Relaxed crystal structures

Bi3O3(AsO4) (R3m), relaxed in r2SCAN:
{"group": "R3m", "cell": {"a": 7.977, "c": 9.29}, "sites": [["Bi", "9b", 0.1563, 0.8437, 0], ["As", "3a", 0, 0, 0.6456], ["O", "3a", 0, 0, 0.8309], ["O", "9b", 0.2083, 0.7917, 0.7457], ["O", "9b", 0.2177, 0.7823, 0.2473]]}

Ta3O7Br (Cmcm), relaxed in r2SCAN:
{"group": "Cmcm", "cell": {"a": 3.855, "b": 47.273, "c": 3.843}, "sites": [["Ta", "4c", 0, 0.0287, 0.25], ["Ta", "4c", 0, 0.1091, 0.25], ["Ta", "4c", 0, 0.8336, 0.25], ["O", "4c", 0, 0.9821, 0.25], ["O", "4c", 0, 0.5277, 0.25], ["O", "4c", 0, 0.0689, 0.25], ["O", "4c", 0, 0.61, 0.25], ["O", "4c", 0, 0.8801, 0.25], ["O", "4c", 0, 0.1555, 0.25], ["O", "4c", 0, 0.3347, 0.25], ["Br", "4c", 0, 0.7821, 0.25]]}

Ta3O7I (Cmcm), relaxed in r2SCAN:
{"group": "Cmcm", "cell": {"a": 3.858, "b": 47.963, "c": 3.796}, "sites": [["Ta", "4c", 0, 0.0288, 0.25], ["Ta", "4c", 0, 0.1082, 0.25], ["Ta", "4c", 0, 0.8339, 0.25], ["O", "4c", 0, 0.9824, 0.25], ["O", "4c", 0, 0.5278, 0.25], ["O", "4c", 0, 0.0684, 0.25], ["O", "4c", 0, 0.6081, 0.25], ["O", "4c", 0, 0.8791, 0.25], ["O", "4c", 0, 0.152, 0.25], ["O", "4c", 0, 0.3315, 0.25], ["I", "4c", 0, 0.2137, 0.25]]}

Ta3O7Br (Cmcm), relaxed in r2SCAN:
{"group": "Cmcm", "cell": {"a": 3.852, "b": 46.452, "c": 3.757}, "sites": [["Ta", "4c", 0, 0.0301, 0.25], ["Ta", "4c", 0, 0.1122, 0.25], ["Ta", "4c", 0, 0.8272, 0.25], ["O", "4c", 0, 0.982, 0.25], ["O", "4c", 0, 0.5292, 0.25], ["O", "4c", 0, 0.071, 0.25], ["O", "4c", 0, 0.6118, 0.25], ["O", "4c", 0, 0.874, 0.25], ["O", "4c", 0, 0.1574, 0.25], ["O", "4c", 0, 0.3242, 0.25], ["Br", "4c", 0, 0.2173, 0.25]]}

Zr3SnO7 (Pmmn), relaxed in r2SCAN:
{"group": "Pmmn", "origin": 1, "cell": {"a": 3.654, "b": 3.589, "c": 20.766}, "sites": [["Zr", "2b", 0, 0.5, 0.0628], ["Zr", "2b", 0, 0.5, 0.8131], ["Zr", "2b", 0, 0.5, 0.3115], ["Sn", "2b", 0, 0.5, 0.5683], ["O", "2a", 0, 0, 0.0117], ["O", "2a", 0, 0, 0.1364], ["O", "2a", 0, 0, 0.2588], ["O", "2a", 0, 0, 0.3803], ["O", "2a", 0, 0, 0.8869], ["O", "2a", 0, 0, 0.7607], ["O", "2a", 0, 0, 0.6346]]}

Hf3SnO7 (P21/c), relaxed in r2SCAN:
{"group": "P2_1/c", "cell": {"a": 20.419, "b": 5.192, "c": 5.311, "beta": 97.04}, "sites": [["Hf", "4e", 0.0686, 0.0417, 0.1972], ["Hf", "4e", 0.18, 0.9591, 0.7618], ["Hf", "4e", 0.3172, 0.0382, 0.1542], ["Sn", "4e", 0.431, 0.9707, 0.7151], ["O", "4e", 0.0173, 0.3323, 0.3427], ["O", "4e", 0.2318, 0.6708, 0.6147], ["O", "4e", 0.2655, 0.3299, 0.3032], ["O", "4e", 0.1115, 0.7577, 0.4595], ["O", "4e", 0.1372, 0.2428, 0.4997], ["O", "4e", 0.3623, 0.752, 0.4199], ["O", "4e", 0.385, 0.2451, 0.4523]]}

Th3SnO7 (P4/nmm), relaxed in r2SCAN:
{"group": "P4/nmm", "origin": 1, "cell": {"a": 3.951, "c": 21.662}, "sites": [["Th", "2c", 0, 0.5, 0.0647], ["Th", "2c", 0, 0.5, 0.8058], ["Th", "2c", 0, 0.5, 0.3238], ["Sn", "2c", 0, 0.5, 0.5612], ["O", "2a", 0, 0, 0], ["O", "4f", 0, 0, 0.1295], ["O", "4f", 0, 0, 0.259], ["O", "4f", 0, 0, 0.3884]]}
